Relaxed crystal structures

Y2BeO4 (Fddd), relaxed in r2SCAN:
{"group": "Fddd", "origin": 2, "cell": {"a": 6.22, "b": 11.435, "c": 9.661}, "sites": [["Be", "8a", 0.125, 0.125, 0.125], ["Y", "16g", 0.125, 0.125, 0.4295], ["O", "32h", -0.0395, 0.0577, 0.2368]]}
